Relaxed surfaces of CdZnGe2P4 (I-4)

Miller indices refer to the conventional cell with roughly a = 5.7 Å, c = 10.9 Å. A slab's termination, or an adsorbate's site, needn't be the most stable one. Unless it was free, the lattice is the bulk crystal's, which may come from another functional.

A (110) slab (3 Cd, 6 Ge, 12 P and 3 Zn atoms), relaxed in r2SCAN with the first 8 atoms held:
24
Lattice="6.7018 0 0 -2.0324 6.3862 0 0 0 24.4182" pbc="T T F"
P 0.102 2.527 11.146
Cd 0 0 11.172
Ge 2.335 3.193 11.172
P 2.292 5.522 11.199
P 3.456 2.34 13.028
Ge 3.351 0 13.15
Zn -1.016 3.193 13.15
P -0.879 5.576 13.273
P 2.292 5.838 6.929
P -0.209 2.368 7.184
Cd 2.082 3.429 7.535
Ge 6.286 0.133 7.667
P -0.875 5.55 9.013
Zn 1.395 6.381 9.118
Ge -1.021 3.207 9.189
P 3.497 2.374 9.325
P 0.028 2.354 15.141
P 2.445 5.7 15.072
Ge 0.001 0.018 15.156
Cd 2.449 3.161 15.274
Zn 3.099 0.283 16.703
Ge 5.291 3.306 16.671
P -1.077 5.591 17.124
P 3.46 2.432 17.585

A (100) slab (4 Cd, 8 Ge, 16 P and 4 Zn atoms), relaxed in r2SCAN:
32
Lattice="5.5941 0 0 0 10.82 0 0 0 25.4325" pbc="T T F"
P 1.881 4.795 7.23
P 3.485 6.381 7.271
Ge 5.568 5.548 8.549
Ge 2.41 8.147 8.592
Cd 0.549 10.082 8.704
Zn 2.531 3.209 8.817
P 4.461 3.938 9.831
P 1.477 1.389 9.903
P 4.038 9.303 9.917
P 1.161 6.839 10.056
Ge 2.861 0.002 11.249
Cd 2.826 5.357 11.238
Ge 0.057 2.64 11.327
Zn 5.466 8.161 11.444
P 4.19 1.357 12.582
P 1.498 9.428 12.634
P 1.299 4.018 12.799
P 4.201 6.767 12.851
Zn 2.925 2.751 13.989
Ge 2.74 8.05 14.106
Ge 5.53 5.412 14.184
Cd 5.565 10.767 14.195
P 1.636 1.429 15.377
P 4.353 3.893 15.515
P 1.32 6.799 15.529
P 3.93 9.348 15.602
Zn 0.266 8.619 16.616
Cd 2.248 4.672 16.729
Ge 0.387 2.737 16.841
Ge 2.823 0.138 16.884
P 4.906 0.971 18.161
P 0.916 10.205 18.203

A (103) slab (8 Cd, 16 Ge, 32 P and 8 Zn atoms), relaxed in r2SCAN with the first 22 atoms held:
64
Lattice="10.3683 0 0 3.0182 10.7734 0 0 0 26.505" pbc="T T F"
P 4.13 0.405 11.347
P 5.639 5.792 11.347
Cd 7.155 3.805 11.737
Cd 8.664 9.192 11.737
P 9.503 4.67 12.106
P 11.012 10.057 12.106
Ge 10.83 2.775 12.495
Ge 12.339 8.162 12.495
P 2.673 3.499 12.789
P 4.182 8.885 12.789
Ge 4.137 1.746 13.253
Ge 5.646 7.133 13.253
P 6.277 2.528 13.736
P 7.786 7.915 13.736
Zn 7.812 0.716 14.01
Zn 9.321 6.103 14.01
P 9.971 1.673 14.379
P 11.48 7.06 14.379
Cd 2.627 5.073 14.768
Cd 4.137 10.46 14.768
P 3.466 0.552 15.137
P 4.975 5.938 15.137
P 4.915 0.181 7.706
P 5.757 4.956 7.922
Ge 2.672 0.031 8.068
P 10.11 4.644 8.099
P 11.594 10.11 8.115
Zn 7.886 3.933 8.414
Zn 9.429 9.324 8.474
Cd 1.385 2.763 8.645
P 4.104 3.74 8.943
Cd 2.633 8.267 8.93
P 5.11 8.756 8.981
Ge 6.386 6.776 9.389
Ge 5.065 1.652 9.491
P 8.612 7.528 9.737
P 7.278 2.187 9.844
Ge 8.702 0.4 10.136
Ge 10.133 5.766 10.103
P 0.476 1.29 10.669
P 1.91 6.603 10.689
Zn 3.504 4.841 10.96
Zn 4.977 10.221 10.954
Ge 6.221 4.044 15.525
Ge 7.844 9.421 15.485
P 8.444 4.782 15.882
P 10.043 10.197 15.91
Ge 9.817 2.96 16.304
Ge 11.529 8.387 16.309
P 1.667 3.592 16.65
P 3.378 9.023 16.816
Zn 3.355 1.993 17.015
Zn 5.001 7.215 17.116
P 7.048 8.413 17.482
P 5.215 3.378 17.559
Cd 8.864 6.597 17.575
Cd 6.799 1.092 17.901
Ge 2.24 5.356 17.908
Ge 0.491 0.132 18.052
P 9.289 1.802 18.294
P 11.205 7.155 18.321
P 4.445 5.256 18.553
Ge 7.371 10.434 18.643
P 2.442 0.846 19.028

A (121) slab (5 Cd, 10 Ge, 20 P and 5 Zn atoms), relaxed in r2SCAN with the first 14 atoms held:
40
Lattice="6.7018 0 0 0.3023 10.3639 0 0 0 26.1874" pbc="T T F"
Cd 4.669 8.922 11.076
P 5.549 2.967 11.263
Ge 3.351 2.265 11.685
P 4.567 6.597 12.065
Ge 2.335 5.971 12.294
P 3.246 0.148 12.692
Zn 1.318 9.677 12.904
P 2.377 3.808 13.159
Cd 6.702 3.019 13.513
P 1.182 7.428 13.7
Ge 5.686 6.726 14.123
P 6.599 0.694 14.502
Ge 4.367 0.068 14.732
P 5.58 4.61 15.129
P 6.617 8.882 7.439
P 5.817 0.704 7.687
P 5.032 5.293 8.014
Ge 4.846 7.494 8.069
Zn 3.663 0.72 8.546
P 3.29 8.907 8.823
Cd 2.78 4.67 8.88
Ge 1.157 8.248 9.388
P 2.24 2.231 9.577
Ge 6.68 1.407 9.808
P 1.154 6.051 10.215
Zn 5.621 5.207 10.415
P 0.326 9.753 10.888
Zn 3.359 3.819 15.32
P 4.663 8.262 15.579
P 3.09 1.526 16.047
Cd 2.214 7.609 16.102
Ge 0.911 0.76 16.646
P 2.304 5.13 16.919
Ge 6.732 4.626 17.204
Zn 6.105 8.044 17.476
Cd 4.69 1.817 17.854
P 1.32 9.222 17.906
P 0.292 2.477 18.195
P 5.638 6.051 18.681
Ge 3.289 6.121 18.806

A (102) slab (6 Cd, 12 Ge, 24 P and 6 Zn atoms), relaxed in r2SCAN with the first 16 atoms held:
48
Lattice="5.5941 0 0 0 15.5643 0 0 0 24.3038" pbc="T T F"
P 4.301 1.825 11.079
P 4.128 13.604 11.134
Ge 0 3.761 11.167
Zn 0 7.652 11.167
P 4.09 9.51 11.173
Cd 0 11.543 11.167
Ge 0 15.434 11.167
P 4.263 5.67 11.28
P 1.504 7.596 13.023
Cd 2.797 1.75 13.111
P 1.331 3.811 13.078
Ge 2.797 5.641 13.111
Ge 2.797 9.532 13.111
Zn 2.797 13.424 13.111
P 1.293 15.281 13.118
P 1.466 11.441 13.225
P 3.894 2.207 7.006
P 4.357 5.857 6.955
P 3.915 13.476 7.097
P 4.061 9.611 7.27
Cd 5.148 0.052 7.569
Ge 5.18 3.845 7.725
Zn 5.218 11.661 7.725
Ge 5.282 7.762 7.787
Cd 2.852 5.749 9.124
P 1.498 11.635 9.122
Ge 2.862 13.559 9.121
Zn 2.84 1.819 9.163
P 1.326 3.724 9.242
P 1.4 7.808 9.248
Ge 2.781 9.716 9.229
P 1.455 15.455 9.282
P 4.11 5.521 15.034
P 4.148 9.573 15.034
P 4.288 13.341 15.002
P 4.34 1.677 15.147
Zn 5.586 3.677 15.063
Ge 0.051 11.405 15.141
Ge 0.002 15.248 15.077
Cd 0.098 7.551 15.198
Ge 2.472 1.725 16.405
Ge 2.409 5.597 16.573
Zn 2.369 9.414 16.607
Cd 2.437 13.188 16.712
P 1.259 15.468 17.037
P 1.364 3.612 17.083
P 0.996 11.205 17.214
P 1.466 7.387 17.432

A (211) slab (5 Cd, 10 Ge, 20 P and 5 Zn atoms), relaxed in r2SCAN with the first 14 atoms held:
40
Lattice="6.7018 0 0 -0.3023 10.3639 0 0 0 26.1538" pbc="T T F"
P 1.99 2.25 11.151
Ge 3.049 8.099 11.456
P 0.851 8.895 11.651
Ge 2.032 4.393 12.065
P 6.502 4.999 12.344
Zn 1.016 0.687 12.674
P 5.489 1.428 13.113
Cd 6.4 7.344 13.284
P 4.023 8.153 13.589
Ge 5.383 3.638 13.893
P 3.185 4.434 14.089
Ge 4.065 10.296 14.502
P 2.135 0.537 14.781
Zn 3.049 6.59 15.112
Ge 4.508 3.724 7.168
P 2.208 3.46 7.341
P 0.854 0.089 8.016
Cd 1.701 5.666 8.52
P 6.189 6.778 8.462
Zn 2.625 9.865 8.593
Ge 1.027 2.277 8.977
P 5.52 3.042 9.178
Ge -0.215 8.769 9.525
P 4.284 9.48 10.048
Zn 5.479 5.265 10.151
P 3.179 5.896 10.648
Cd 4.386 1.557 10.822
P 0.837 7.32 15.419
Cd 2.146 2.851 15.833
P 6.448 3.721 16.029
Ge 0.731 9.403 16.405
P 5.504 0.056 16.604
Ge 6.498 5.891 16.862
Zn 4.987 2.374 17.212
P 4.328 6.591 17.161
Cd 3.672 8.93 17.911
Ge 2.943 5.112 18.132
P 3.029 2.9 18.344
P 1.301 8.642 18.681
P 1.069 6.413 18.818

A (101) slab (6 Cd, 12 Ge, 24 P and 6 Zn atoms), relaxed in r2SCAN with the first 24 atoms held:
48
Lattice="6.7018 0 0 -2.0324 10.1672 0 0 0 29.8745" pbc="T T F"
Cd 4.367 1.072 11.504
Cd 0 6.156 11.504
P 3.246 3.242 12.159
P -1.122 8.326 12.159
Zn 1.016 2.611 12.746
Zn 3.351 7.695 12.746
P -0.102 4.589 13.487
P 2.232 9.673 13.487
Ge 4.367 4.15 13.988
Ge 0 9.234 13.988
P 0.879 1.019 14.523
P 3.214 6.103 14.523
Ge 5.383 0.606 15.231
Ge 1.016 5.689 15.231
P 4.409 2.666 15.784
P 0.042 7.75 15.784
Cd 2.032 2.144 16.473
Cd 4.367 7.228 16.473
P 0.911 4.315 17.128
P 3.246 9.398 17.128
Zn 5.383 3.683 17.715
Zn 1.016 8.767 17.715
P 1.93 0.578 18.456
P 4.265 5.662 18.456
P 5.864 1.327 7.565
Zn 3.698 1.814 8.296
P 4.378 9.451 8.304
P 2.287 3.651 8.367
Ge 0.12 2.949 9.077
P 5.654 4.982 9.377
Ge 2.59 8.503 9.463
P 1.022 10.103 9.533
Ge 3.512 4.547 10.16
Ge -1.116 9.807 10.364
P 2.456 6.648 10.769
P 0.045 1.653 10.966
Ge 6.406 0.107 18.975
Ge 2.072 5.206 18.985
P 5.188 2.075 19.543
P 0.858 7.151 19.477
Ge 2.947 1.729 20.266
Ge -1.242 6.41 20.337
P 4.386 8.574 20.726
P 2.186 3.873 20.901
Cd -0.337 3.811 20.96
Cd 1.891 8.687 21.191
Zn -0.804 9.776 21.85
P 3.108 0.64 22.347
